Relaxed structures from a DFT study of interstitial H in amorphous In-Sn oxide (In:Sn = 9:1)

They can include metastable forms and reference structures, such as a clean host or a free molecule. Learned potentials proposed many of the starting structures, and made any amorphous part.

A periodic cell (HIn54O93Sn6, charge +1), relaxed in r2SCAN:
154
Lattice="12.6427 0 0 0 12.6427 0 0 0 12.6427" pbc="T T T"
O 6.099 9.541 0.031
O 3.519 7.689 0.119
O 11.764 10.864 0.129
O 1.712 12.641 0.208
O 12.401 5.143 0.277
In 1.422 7.598 0.408
O 10.754 1.396 0.548
O 5.426 4.145 0.463
O 9.851 4 0.616
Sn 4.047 9.541 0.638
In 6.727 11.455 0.83
In 8.772 2.025 1.028
In 10.601 9.437 0.987
In 1.904 2.035 1.127
Sn 10.576 5.868 1.132
O 8.689 8.7 1.074
O 2.03 9.611 1.073
O 8.499 12.51 1.14
O 5.897 6.815 1.233
O 3.983 1.338 1.304
O 11.557 7.651 1.274
O 4.55 11.376 1.39
In 0.744 11.239 1.527
In 7.131 5.024 1.565
O 2.709 3.917 1.73
O 0.032 2.959 1.827
In 4.669 3.209 2.173
O 8.844 6.042 2.242
O 7.362 3.032 2.319
O 1.531 6.886 2.285
In 0.926 4.844 2.454
O 4.196 8.907 2.823
O 10.064 10.333 2.826
O 7.147 10.685 2.84
O 12.148 12.305 2.798
In 3.558 0.04 2.922
O 0.103 9.562 2.902
O 9.637 1.51 3.034
O 11.538 5.598 3.015
In 11.761 1.62 3.092
O 1.836 1.328 3.183
In 5.12 7.019 3.164
In 8.511 8.934 3.234
O 5.574 4.953 3.325
In 8.882 12.072 3.253
In 2.122 8.94 3.355
In 12.054 7.656 3.537
O 2.236 11.082 3.6
O 4.456 2.002 3.902
O 7.211 0.619 4
O 6.682 8.148 3.975
Sn 8.137 2.379 4.143
In 5.557 10.116 4.056
In 9.569 5.798 4.23
O 10.002 7.759 4.223
In 11.802 10.942 4.335
O 9.486 3.816 4.49
O 1.5 4.384 4.451
In 2.615 2.657 4.692
O 1.308 7.474 4.726
O 4.538 11.89 4.709
O 10.065 11.894 5.031
O 11.926 2.252 5.079
In 5.634 0.99 5.347
O 4.419 6.758 5.269
O 11.892 9.07 5.381
O 6.729 2.96 5.537
In 5.795 4.892 5.472
In 2.501 5.809 5.549
O 8.442 9.67 5.485
O 7.772 5.994 5.606
In 2.506 11.472 5.711
O 8.995 1.791 6.013
O 3.819 4.117 6.045
H 7.388 11.229 5.982
O 2.322 1.144 6.123
In 7.29 8.082 6.078
O 5.606 9.574 6.112
O 0.386 11.675 6.122
Sn 10.496 3.222 6.157
O 2.714 9.332 6.167
O 10.759 5.316 6.338
In 10.191 9.162 6.54
O 7.104 11.999 6.537
In 0.287 1.263 6.639
In 0.891 8.458 6.623
In 9.271 12.522 6.847
In 4.29 8.138 7.093
O 1.317 6.396 7.239
O 5.036 1.521 7.274
In 8.825 5.644 7.424
O 11.126 0.615 7.58
O 11.957 3.128 7.647
O 6.328 4.614 7.639
O 3.499 11.608 7.638
In 7.449 2.527 7.687
O 9.163 7.733 7.676
In 5.538 11.037 7.659
O 9.255 3.64 7.849
In 12.329 5.224 7.834
O 6.309 7.55 7.803
O 12.102 9.351 7.921
In 4.553 3.575 8.048
O 9.889 10.809 7.957
In 12.169 11.518 8.204
In 3.08 0.922 8.257
O 4.027 6.358 8.328
O 0.962 0.538 8.563
O 8.704 1.027 8.729
O 2.785 2.929 8.761
O 4.526 9.47 8.802
O 11.485 6.767 9.148
O 1.79 8.513 9.052
In 10.661 1.991 9.174
Sn 6.03 6.132 9.178
O 6.769 11.113 9.387
O 6.304 2.148 9.458
O 8.146 5.754 9.48
In 2.314 6.52 9.478
O 0.866 4.911 9.617
In 2.782 10.453 9.568
In 8.892 10.374 9.719
Sn 12.495 8.838 9.833
In 9.504 7.418 9.88
O 0.63 10.772 9.978
O 5.164 4.627 10.19
O 2.944 12.544 10.214
In 7.338 0.491 10.31
O 11.474 0.472 10.466
O 10.609 9.183 10.454
In 5.777 9.463 10.496
O 10.788 3.621 10.563
O 7.907 8.706 10.557
In 2.396 3.575 10.713
In 0.909 0.337 10.786
O 5.653 7.306 10.818
In 12.068 5.703 10.925
O 0.506 7.562 11.241
O 8.761 11.802 11.155
In 8.901 4.44 11.256
O 2.761 5.546 11.329
In 5.787 2.951 11.362
O 3.923 10.344 11.39
O 3.839 2.25 11.452
O 0.955 2.392 11.718
O 7.899 2.541 11.734
O 10.143 6.285 11.672
O 6.034 0.141 11.935
In 3.938 0.15 12.102
O 7.528 5.644 12.219
In 4.633 5.971 12.204
In 10.44 12.334 12.165
In 11.723 3.071 12.515
In 7.346 7.733 12.501

A periodic cell (HIn54O93Sn6, charge +1), relaxed in HSE06:
154
Lattice="12.6427 0 0 0 12.6427 0 0 0 12.6427" pbc="T T T"
O 6.105 9.553 0.033
O 3.604 7.708 0.09
O 11.7 10.844 0.128
O 1.674 12.625 0.193
O 12.378 5.114 0.273
In 1.553 7.54 0.322
O 10.716 1.396 0.538
O 5.431 4.127 0.482
O 9.856 3.991 0.609
Sn 4.07 9.562 0.631
In 6.712 11.457 0.855
In 8.759 2.023 1.041
In 10.555 9.43 1.009
In 1.863 1.992 1.144
Sn 10.561 5.842 1.135
O 8.644 8.723 1.11
O 2.048 9.6 1.051
O 5.908 6.802 1.23
O 8.455 12.523 1.164
O 3.94 1.31 1.308
O 11.443 7.638 1.324
O 4.556 11.368 1.417
In 0.695 11.21 1.464
In 7.121 5.006 1.565
O 2.664 3.882 1.69
O 0.009 2.922 1.832
In 4.609 3.21 2.149
O 8.836 5.997 2.239
O 1.515 6.873 2.206
O 7.409 3.044 2.349
In 0.901 4.834 2.411
O 4.198 8.896 2.812
O 10.042 10.353 2.833
O 12.193 12.306 2.8
In 3.537 0.019 2.935
O 0.082 9.574 2.864
O 7.13 10.698 2.874
O 11.541 5.585 3.005
O 9.641 1.498 3.053
In 11.748 1.607 3.12
O 1.844 1.311 3.195
In 5.138 7.027 3.154
In 2.101 8.936 3.25
O 5.555 4.962 3.32
In 8.503 8.955 3.265
In 8.857 12.083 3.269
In 12.025 7.661 3.485
O 2.277 11.028 3.658
O 4.444 2.03 3.888
O 7.218 0.64 4.043
O 6.674 8.156 3.978
In 5.531 10.118 4.057
Sn 8.157 2.384 4.164
In 9.561 5.791 4.209
O 9.994 7.74 4.198
In 11.787 10.945 4.313
O 1.524 4.397 4.392
O 9.493 3.824 4.515
In 2.596 2.656 4.675
O 1.306 7.516 4.652
O 4.546 11.914 4.71
O 10.057 11.882 5.038
O 11.92 2.249 5.101
In 5.617 1.028 5.339
O 4.406 6.768 5.261
In 5.804 4.896 5.448
O 11.855 9.086 5.364
O 6.746 2.976 5.549
In 2.484 5.84 5.479
O 8.437 9.635 5.492
O 7.769 5.995 5.619
In 2.523 11.432 5.74
O 9.021 1.794 6.02
O 3.799 4.151 5.98
H 7.385 11.256 5.993
O 2.306 1.187 6.137
In 7.266 8.074 6.07
O 5.583 9.569 6.107
O 0.409 11.669 6.115
Sn 10.494 3.233 6.174
O 2.688 9.317 6.312
O 10.784 5.312 6.356
In 10.178 9.17 6.549
In 0.284 1.258 6.648
In 0.854 8.438 6.553
O 7.111 12.003 6.569
In 9.293 12.535 6.858
In 4.286 8.123 7.114
O 1.302 6.401 7.178
O 5.003 1.59 7.25
In 8.863 5.671 7.415
O 11.156 0.58 7.609
O 3.543 11.638 7.635
In 7.435 2.552 7.712
O 11.936 3.127 7.667
O 6.267 4.6 7.657
O 9.176 7.739 7.688
In 5.555 11.012 7.661
O 9.221 3.668 7.818
In 12.34 5.226 7.847
O 6.293 7.531 7.785
In 4.467 3.623 7.932
O 12.151 9.32 7.917
O 9.9 10.8 7.949
In 12.22 11.484 8.163
In 3.091 0.937 8.254
O 4.032 6.325 8.334
O 0.989 0.532 8.554
O 8.725 1.05 8.727
O 2.814 2.94 8.814
O 4.536 9.477 8.812
In 10.67 1.977 9.183
Sn 6.051 6.124 9.175
O 11.485 6.739 9.155
O 1.82 8.48 9.201
O 6.788 11.094 9.384
O 6.332 2.111 9.473
O 8.147 5.762 9.462
In 2.342 6.496 9.48
O 0.885 4.937 9.626
In 2.8 10.447 9.587
In 8.915 10.366 9.715
Sn 12.516 8.83 9.839
In 9.512 7.412 9.889
O 0.641 10.77 9.947
O 2.953 12.547 10.217
In 7.342 0.467 10.302
O 5.214 4.689 10.289
O 10.625 9.175 10.401
O 11.513 0.527 10.504
In 5.796 9.47 10.504
O 10.775 3.607 10.567
O 7.939 8.715 10.58
In 0.931 0.357 10.762
In 2.424 3.588 10.765
O 5.685 7.332 10.788
In 12.062 5.705 10.934
O 8.8 11.823 11.117
In 5.81 2.959 11.347
In 8.904 4.442 11.275
O 0.398 7.586 11.32
O 2.768 5.573 11.36
O 3.941 10.357 11.394
O 3.873 2.262 11.459
O 0.971 2.402 11.726
O 10.136 6.27 11.669
O 7.889 2.569 11.762
O 6.037 0.104 11.927
In 3.952 0.177 12.091
In 10.454 12.352 12.14
O 7.535 5.655 12.231
In 4.703 5.966 12.165
In 11.713 3.05 12.508
In 7.352 7.738 12.515

A periodic cell (HIn54O93Sn6, charge +1), relaxed in r2SCAN:
154
Lattice="12.6427 0 0 0 12.6427 0 0 0 12.6427" pbc="T T T"
O 3.507 7.657 0.036
O 6.083 9.602 0.019
O 1.779 12.621 0.135
O 11.804 10.935 0.189
O 12.442 5.106 0.266
In 1.397 7.569 0.401
O 5.496 4.094 0.531
O 9.88 3.997 0.646
Sn 4.044 9.482 0.58
O 10.776 1.393 0.663
In 6.603 11.638 0.875
In 1.992 2.039 0.955
In 10.688 9.452 1.028
In 8.743 2.052 1.071
Sn 10.617 5.878 1.129
O 8.78 8.668 1.113
O 2.028 9.582 1.061
O 8.466 12.547 1.141
O 5.892 6.839 1.239
O 11.671 7.651 1.209
O 4.364 11.41 1.194
In 7.179 5.079 1.586
In 0.827 11.304 1.574
O 0.14 2.892 1.805
O 2.855 3.776 1.834
O 5.5 0.989 1.893
In 4.879 3.183 2.301
O 8.901 6.055 2.256
O 1.643 6.814 2.25
O 7.398 3.116 2.407
In 0.979 4.802 2.38
H 6.15 0.979 2.65
O 4.256 8.955 2.782
O 10.071 10.382 2.822
O 7.108 10.713 2.812
O 2.21 1.212 2.865
O 0.106 9.585 2.881
O 12.3 12.372 2.915
In 3.814 12.585 2.923
O 9.574 1.492 3.049
In 11.646 1.644 3.009
O 11.6 5.597 2.979
In 5.135 7.051 3.182
In 8.556 8.93 3.256
In 2.162 8.962 3.286
In 8.815 12.073 3.28
O 5.633 5.006 3.367
In 12.108 7.649 3.518
O 2.329 11.065 3.583
O 7.143 0.673 3.985
O 4.495 2.092 4.046
O 6.72 8.14 3.994
In 5.652 10.085 4.147
Sn 8.14 2.401 4.213
O 10.076 7.736 4.161
In 9.614 5.792 4.25
In 11.749 10.935 4.328
O 1.461 4.354 4.39
In 2.571 2.63 4.538
O 9.538 3.812 4.461
O 1.352 7.53 4.659
O 4.614 11.869 4.766
O 11.93 2.258 5.016
O 10.004 11.868 5.042
O 4.415 6.815 5.278
In 2.466 5.84 5.434
O 11.904 9.054 5.37
In 5.625 1.032 5.498
In 5.819 4.903 5.503
O 8.512 9.563 5.457
O 6.762 2.99 5.613
O 7.786 5.97 5.634
In 2.519 11.455 5.688
O 2.249 1.146 5.997
O 9.058 1.746 5.951
O 3.765 4.226 5.952
In 7.322 8.05 6.143
O 0.383 11.627 6.099
Sn 10.484 3.187 6.157
O 2.737 9.335 6.236
O 5.684 9.551 6.172
O 10.744 5.291 6.358
In 0.219 1.206 6.567
In 0.904 8.451 6.6
In 10.215 9.112 6.566
In 9.107 12.477 6.838
O 6.918 12.59 6.869
O 1.29 6.386 7.139
In 4.308 8.104 7.122
O 4.829 1.835 7.281
O 11.061 0.57 7.548
In 8.82 5.578 7.454
O 11.935 3.106 7.641
In 5.648 11.094 7.609
O 3.561 11.662 7.579
O 6.259 4.568 7.732
O 9.147 7.689 7.703
In 7.281 2.435 7.786
O 9.166 3.565 7.819
In 12.354 5.207 7.812
O 6.268 7.442 7.822
O 12.085 9.312 7.905
O 9.851 10.78 7.95
In 4.291 3.837 7.958
In 12.12 11.489 8.14
In 3.061 0.978 8.162
O 3.993 6.201 8.413
O 0.939 0.537 8.488
O 8.711 1.05 8.789
O 4.558 9.489 8.753
O 2.797 2.905 8.94
O 1.812 8.489 9.002
O 11.488 6.742 9.142
In 10.625 1.979 9.154
Sn 6.049 6.044 9.257
In 2.788 10.461 9.417
O 6.834 11.018 9.39
O 8.158 5.704 9.519
O 6.208 1.984 9.589
O 0.901 4.916 9.602
In 2.315 6.534 9.615
Sn 12.516 8.804 9.805
In 8.944 10.327 9.758
In 9.518 7.376 9.905
O 0.629 10.762 9.901
O 2.907 12.561 10.097
In 7.35 0.38 10.28
O 5.207 4.584 10.405
O 11.447 0.515 10.517
O 10.653 9.144 10.478
In 5.791 9.426 10.46
O 10.776 3.617 10.573
O 7.94 8.662 10.592
In 0.875 0.319 10.7
In 2.415 3.55 10.825
O 5.638 7.301 10.812
In 12.065 5.64 10.899
O 0.594 7.495 11.168
O 8.788 11.763 11.185
In 8.879 4.427 11.296
O 3.88 10.318 11.308
O 2.757 5.484 11.44
In 5.741 2.778 11.486
O 0.907 2.369 11.665
O 10.181 6.261 11.688
O 5.953 0.15 11.843
O 7.894 2.559 11.81
In 3.876 12.527 11.936
O 3.702 2.12 11.997
In 4.691 5.915 12.228
In 10.424 12.358 12.222
O 7.567 5.713 12.255
In 11.709 3.045 12.515
In 7.364 7.801 12.548

A periodic cell (HIn54O93Sn6, charge +1), relaxed in HSE06:
154
Lattice="12.6427 0 0 0 12.6427 0 0 0 12.6427" pbc="T T T"
O 6.08 9.578 0.017
O 3.526 7.658 0.067
O 11.754 10.906 0.19
O 1.781 12.614 0.154
O 12.421 5.074 0.253
In 1.435 7.583 0.381
O 5.477 4.104 0.54
O 10.736 1.382 0.611
O 9.886 3.985 0.629
Sn 4.056 9.485 0.585
In 6.63 11.57 0.863
In 1.961 2.01 0.968
In 10.634 9.437 1.036
In 8.739 2.042 1.069
Sn 10.608 5.848 1.125
O 8.724 8.702 1.135
O 2.042 9.593 1.062
O 5.897 6.828 1.246
O 11.591 7.64 1.217
O 4.395 11.402 1.205
O 8.425 12.551 1.158
In 0.769 11.276 1.529
In 7.164 5.054 1.583
O 2.8 3.809 1.685
O 0.117 2.85 1.805
O 5.375 1.082 1.907
O 8.893 6.019 2.236
O 1.544 6.825 2.224
In 4.77 3.218 2.287
In 0.965 4.78 2.346
O 7.449 3.123 2.412
H 6.074 1.058 2.603
O 4.253 8.95 2.784
O 10.059 10.397 2.816
O 7.101 10.719 2.834
O 2.295 1.281 2.894
O 0.106 9.592 2.867
O 12.339 12.373 2.923
In 3.793 12.553 2.918
O 9.598 1.486 3.044
O 11.602 5.566 2.955
In 11.656 1.634 3.054
In 5.161 7.061 3.19
In 8.566 8.941 3.285
In 2.159 8.986 3.264
In 8.799 12.086 3.278
O 5.609 5.014 3.367
In 12.127 7.627 3.448
O 2.354 11.052 3.639
O 7.147 0.702 3.972
O 6.719 8.16 3.998
O 4.545 2.25 4.12
O 10.103 7.712 4.087
Sn 8.166 2.403 4.21
In 9.605 5.79 4.222
In 5.644 10.095 4.151
O 1.549 4.37 4.328
In 11.731 10.928 4.315
O 9.545 3.823 4.479
In 2.61 2.64 4.618
O 1.364 7.565 4.626
O 4.629 11.901 4.751
O 11.947 2.27 5.043
O 9.984 11.846 5.037
O 4.4 6.832 5.271
In 2.466 5.867 5.418
O 11.87 9.063 5.363
In 5.646 1.054 5.487
In 5.806 4.854 5.488
O 8.531 9.499 5.462
O 6.816 2.988 5.643
O 7.775 5.966 5.629
In 2.524 11.446 5.723
O 9.114 1.734 5.923
O 2.24 1.159 6.03
O 3.751 4.268 6
In 7.304 8.032 6.135
O 0.391 11.631 6.102
Sn 10.484 3.199 6.167
O 5.677 9.56 6.169
O 2.71 9.336 6.325
O 10.746 5.285 6.382
In 0.214 1.202 6.586
In 0.874 8.446 6.553
In 10.215 9.11 6.596
In 9.12 12.487 6.837
O 6.924 12.581 6.856
O 1.252 6.393 7.09
In 4.307 8.109 7.13
O 4.832 1.847 7.277
In 8.814 5.579 7.44
O 11.078 0.543 7.574
In 5.658 11.097 7.606
O 3.585 11.677 7.583
O 11.914 3.107 7.657
O 6.24 4.571 7.736
O 9.159 7.673 7.712
In 7.276 2.45 7.809
O 9.139 3.57 7.792
In 12.347 5.216 7.825
O 6.263 7.446 7.817
O 12.109 9.303 7.901
O 9.841 10.775 7.946
In 4.289 3.841 7.971
In 12.152 11.472 8.131
In 3.078 0.982 8.173
O 3.997 6.215 8.418
O 0.966 0.537 8.487
O 8.711 1.062 8.788
O 4.565 9.5 8.76
O 2.84 2.898 8.989
O 1.82 8.465 9.084
In 10.628 1.967 9.156
Sn 6.053 6.05 9.249
O 11.5 6.743 9.155
In 2.795 10.441 9.435
O 6.84 11.005 9.384
O 8.152 5.707 9.507
O 6.223 1.972 9.607
O 0.9 4.935 9.602
In 2.329 6.516 9.613
Sn 12.521 8.789 9.8
In 8.944 10.313 9.751
In 9.519 7.365 9.902
O 0.636 10.75 9.882
O 2.916 12.538 10.11
In 7.345 0.362 10.275
O 5.233 4.601 10.41
O 10.653 9.136 10.434
O 11.488 0.524 10.51
In 5.799 9.419 10.459
O 10.76 3.593 10.571
O 7.95 8.659 10.605
In 0.905 0.336 10.678
O 5.642 7.302 10.801
In 2.439 3.545 10.867
In 12.068 5.649 10.908
O 0.538 7.511 11.216
O 8.813 11.771 11.154
In 8.882 4.427 11.306
O 3.89 10.308 11.322
O 2.781 5.489 11.423
In 5.748 2.805 11.485
O 0.919 2.364 11.671
O 10.177 6.244 11.676
O 5.975 0.072 11.847
O 7.87 2.587 11.832
In 3.9 12.528 11.941
O 3.731 2.1 11.982
In 4.708 5.923 12.222
In 10.449 12.358 12.171
O 7.569 5.709 12.262
In 11.699 3.026 12.505
In 7.367 7.782 12.558

A periodic cell (HIn54O93Sn6, charge -1), relaxed in r2SCAN:
154
Lattice="12.6427 0 0 0 12.6427 0 0 0 12.6427" pbc="T T T"
O 6.078 9.48 0.028
O 11.77 10.874 0.149
O 1.726 12.64 0.22
O 12.382 5.136 0.286
O 3.44 7.673 0.261
O 5.28 4.252 0.494
In 1.302 7.683 0.475
O 9.832 3.954 0.587
Sn 4.032 9.539 0.65
O 10.883 1.337 0.685
In 6.751 11.384 0.812
In 10.559 9.442 0.928
In 8.782 2.006 0.956
In 1.92 2.037 1.111
Sn 10.559 5.864 1.11
O 8.686 8.632 1.076
O 2.017 9.649 1.114
O 8.481 12.522 1.129
O 5.949 6.83 1.23
O 11.572 7.669 1.216
O 4.028 1.351 1.312
O 4.537 11.378 1.371
In 7.112 4.99 1.529
In 0.721 11.272 1.567
O 0.043 2.956 1.827
O 2.697 3.91 1.764
In 4.667 3.219 2.209
O 8.838 5.984 2.225
O 7.343 3.035 2.317
O 1.435 6.892 2.322
In 0.899 4.828 2.437
O 10.06 10.335 2.784
O 7.17 10.654 2.818
In 3.591 0.053 2.93
O 4.223 8.945 2.854
O 0.123 9.571 2.946
O 12.162 12.301 2.883
O 9.597 1.512 3
O 11.522 5.577 2.982
In 11.71 1.62 3.062
O 1.861 1.321 3.154
In 5.162 7.061 3.169
In 8.858 12.075 3.248
O 5.556 4.984 3.321
In 8.557 8.912 3.263
In 2.157 9.012 3.416
In 12.107 7.635 3.503
O 2.241 11.129 3.633
O 4.431 2.02 3.943
O 7.161 0.602 3.951
O 6.707 8.167 4.005
Sn 8.107 2.355 4.132
O 10.067 7.696 4.136
In 5.626 10.156 4.11
In 9.588 5.752 4.234
O 1.457 4.407 4.448
In 11.775 10.916 4.384
O 9.468 3.78 4.518
In 2.555 2.666 4.676
O 1.359 7.526 4.741
O 4.543 11.904 4.718
O 10.024 11.86 5.02
O 11.895 2.217 5.077
O 4.426 6.815 5.272
In 5.621 1.008 5.401
O 11.895 9.018 5.403
O 6.717 2.963 5.523
In 5.803 4.888 5.451
In 2.486 5.852 5.515
O 8.552 9.552 5.476
O 7.761 5.985 5.573
In 2.497 11.534 5.748
O 8.978 1.7 5.945
O 3.776 4.19 5.981
O 2.277 1.176 6.134
In 7.324 8.062 6.126
O 5.684 9.614 6.148
Sn 10.428 3.108 6.21
O 2.725 9.388 6.181
O 0.366 11.664 6.16
O 10.645 5.229 6.413
In 10.227 9.071 6.616
In 0.231 1.273 6.697
In 0.909 8.481 6.655
In 9.12 12.412 6.811
O 6.895 12.564 6.792
In 4.317 8.186 7.087
O 1.261 6.386 7.204
O 4.959 1.815 7.328
In 8.676 5.461 7.426
O 11.04 0.616 7.602
O 6.31 4.707 7.608
O 3.575 11.7 7.629
In 7.27 2.201 7.71
O 11.919 3.109 7.652
O 9.149 7.606 7.672
In 5.653 11.118 7.651
In 12.288 5.187 7.831
O 9.107 3.443 7.895
O 6.303 7.594 7.861
O 12.088 9.377 7.935
In 4.415 3.804 8.008
O 9.842 10.745 7.958
In 3.105 0.997 8.273
O 4.002 6.347 8.294
In 12.096 11.557 8.255
O 0.983 0.519 8.578
O 8.658 0.806 8.711
O 2.704 2.987 8.748
O 4.519 9.513 8.777
O 1.779 8.517 8.992
Sn 6.029 6.125 9.191
O 11.521 6.797 9.152
In 10.416 1.936 9.331
O 6.823 10.993 9.412
O 8.136 5.692 9.495
In 2.293 6.538 9.46
In 2.791 10.487 9.527
O 0.877 4.943 9.592
O 6.405 2.089 9.655
In 8.874 10.316 9.739
In 9.513 7.356 9.843
Sn 12.492 8.829 9.831
O 0.643 10.758 9.98
O 5.095 4.58 10.09
O 2.969 12.546 10.227
O 11.488 0.4 10.45
In 7.504 0.508 10.48
O 10.97 3.763 10.518
O 10.607 9.142 10.469
In 5.761 9.445 10.49
O 7.907 8.597 10.561
In 2.327 3.594 10.697
In 0.924 0.331 10.787
O 5.601 7.269 10.837
In 12.074 5.695 10.925
O 8.967 2.088 11.217
In 8.963 4.324 11.192
O 0.55 7.566 11.231
O 2.748 5.558 11.303
O 8.782 11.623 11.283
In 5.66 2.998 11.395
O 3.877 10.255 11.378
O 3.736 2.252 11.48
O 0.932 2.378 11.719
O 10.124 6.273 11.679
O 6.03 12.599 11.892
In 3.958 0.139 12.119
O 7.532 5.502 12.164
In 10.447 12.376 12.174
In 4.542 6.027 12.271
H 7.041 2.502 12.506
In 11.704 3.043 12.505
In 7.37 7.657 12.465

A periodic cell (HIn54O93Sn6, charge -1), relaxed in HSE06:
154
Lattice="12.6427 0 0 0 12.6427 0 0 0 12.6427" pbc="T T T"
O 6.065 9.479 0.034
O 1.688 -0.001 0.217
O 11.722 10.86 0.163
O 12.372 5.107 0.271
O 3.432 7.683 0.286
O 5.243 4.296 0.495
In 1.308 7.696 0.464
O 9.867 3.95 0.6
Sn 4.032 9.549 0.648
O 10.895 1.319 0.717
In 6.734 11.379 0.825
In 8.804 1.995 0.989
In 10.536 9.431 0.967
In 1.885 2.011 1.128
Sn 10.563 5.84 1.109
O 8.658 8.657 1.099
O 2.013 9.659 1.117
O 5.953 6.841 1.237
O 11.527 7.655 1.219
O 8.447 12.519 1.154
O 3.996 1.347 1.3
O 4.529 11.379 1.371
In 7.088 4.984 1.526
In 0.683 11.267 1.534
O 2.656 3.897 1.714
O 0.032 2.935 1.848
In 4.606 3.238 2.17
O 8.834 5.957 2.2
O 7.41 3.044 2.306
O 1.389 6.884 2.291
In 0.889 4.815 2.427
O 10.045 10.35 2.796
O 7.151 10.665 2.841
In 3.59 0.053 2.932
O 4.217 8.941 2.851
O 0.111 9.571 2.928
O 12.214 12.3 2.916
O 9.609 1.494 3.03
O 11.524 5.564 2.972
In 11.706 1.605 3.081
O 1.894 1.326 3.169
In 5.173 7.067 3.173
O 5.549 4.986 3.314
In 8.548 8.926 3.283
In 8.835 12.077 3.264
In 2.146 9.024 3.373
In 12.108 7.623 3.465
O 2.286 11.104 3.676
O 4.452 2.054 3.921
O 7.176 0.623 3.976
O 6.696 8.183 4.009
Sn 8.123 2.361 4.139
O 10.073 7.682 4.068
In 5.604 10.158 4.109
In 9.563 5.759 4.196
O 1.519 4.415 4.414
In 11.747 10.895 4.368
O 9.463 3.797 4.522
In 2.587 2.668 4.688
O 1.38 7.548 4.706
O 4.568 11.935 4.705
O 10.01 11.839 5.029
O 11.893 2.232 5.092
O 4.423 6.824 5.262
In 5.635 1.028 5.399
In 5.802 4.882 5.437
O 11.864 9.011 5.394
O 6.741 2.967 5.526
In 2.501 5.862 5.504
O 8.563 9.5 5.474
O 7.766 5.999 5.559
In 2.522 11.515 5.762
O 9.019 1.698 5.949
O 3.786 4.201 5.989
O 2.261 1.189 6.131
In 7.301 8.059 6.118
O 5.676 9.645 6.147
O 0.393 11.643 6.145
Sn 10.424 3.141 6.201
O 2.703 9.385 6.275
O 10.669 5.225 6.424
In 0.889 8.459 6.608
In 10.218 9.06 6.637
In 0.23 1.254 6.675
In 9.164 12.422 6.837
O 6.935 12.61 6.839
In 4.317 8.215 7.104
O 1.241 6.379 7.169
O 4.948 1.805 7.305
In 8.665 5.476 7.415
O 11.094 0.543 7.608
O 6.286 4.76 7.574
O 3.607 11.727 7.614
In 7.32 2.168 7.71
O 11.877 3.086 7.682
O 9.159 7.59 7.681
In 5.674 11.138 7.66
O 9.082 3.475 7.84
In 12.277 5.191 7.84
O 6.303 7.623 7.858
O 12.106 9.334 7.919
In 4.451 3.772 7.994
O 9.835 10.727 7.954
In 12.174 11.497 8.187
In 3.099 0.998 8.261
O 4.001 6.399 8.287
O 0.995 0.521 8.567
O 8.753 0.869 8.773
O 2.739 2.986 8.76
O 4.516 9.543 8.787
O 1.77 8.492 9.069
Sn 6.021 6.141 9.167
O 11.514 6.772 9.164
In 10.54 1.949 9.263
In 2.302 6.52 9.438
O 6.845 10.942 9.388
O 8.115 5.698 9.486
O 6.437 2.089 9.622
O 0.869 4.947 9.589
In 2.787 10.463 9.557
In 8.875 10.315 9.745
In 9.499 7.342 9.848
Sn 12.485 8.805 9.825
O 0.623 10.75 9.946
O 5.106 4.576 10.032
O 2.962 12.522 10.237
O 10.6 9.125 10.416
O 11.525 0.525 10.528
In 7.546 0.579 10.54
O 10.932 3.717 10.521
In 5.766 9.447 10.492
O 7.921 8.595 10.598
In 2.341 3.598 10.699
In 0.943 0.354 10.776
O 5.602 7.265 10.824
In 12.066 5.685 10.93
In 8.962 4.319 11.232
O 8.826 11.666 11.246
O 2.777 5.561 11.267
O 0.478 7.574 11.274
O 8.856 2.12 11.418
O 3.755 2.249 11.436
In 5.653 3.034 11.355
O 3.869 10.209 11.379
O 0.951 2.399 11.728
O 10.122 6.245 11.671
O 6.031 12.516 11.85
In 3.984 0.181 12.102
O 7.535 5.503 12.179
In 10.463 12.395 12.171
In 4.538 6.065 12.272
H 6.815 2.403 12.54
In 11.704 3.015 12.508
In 7.371 7.66 12.484
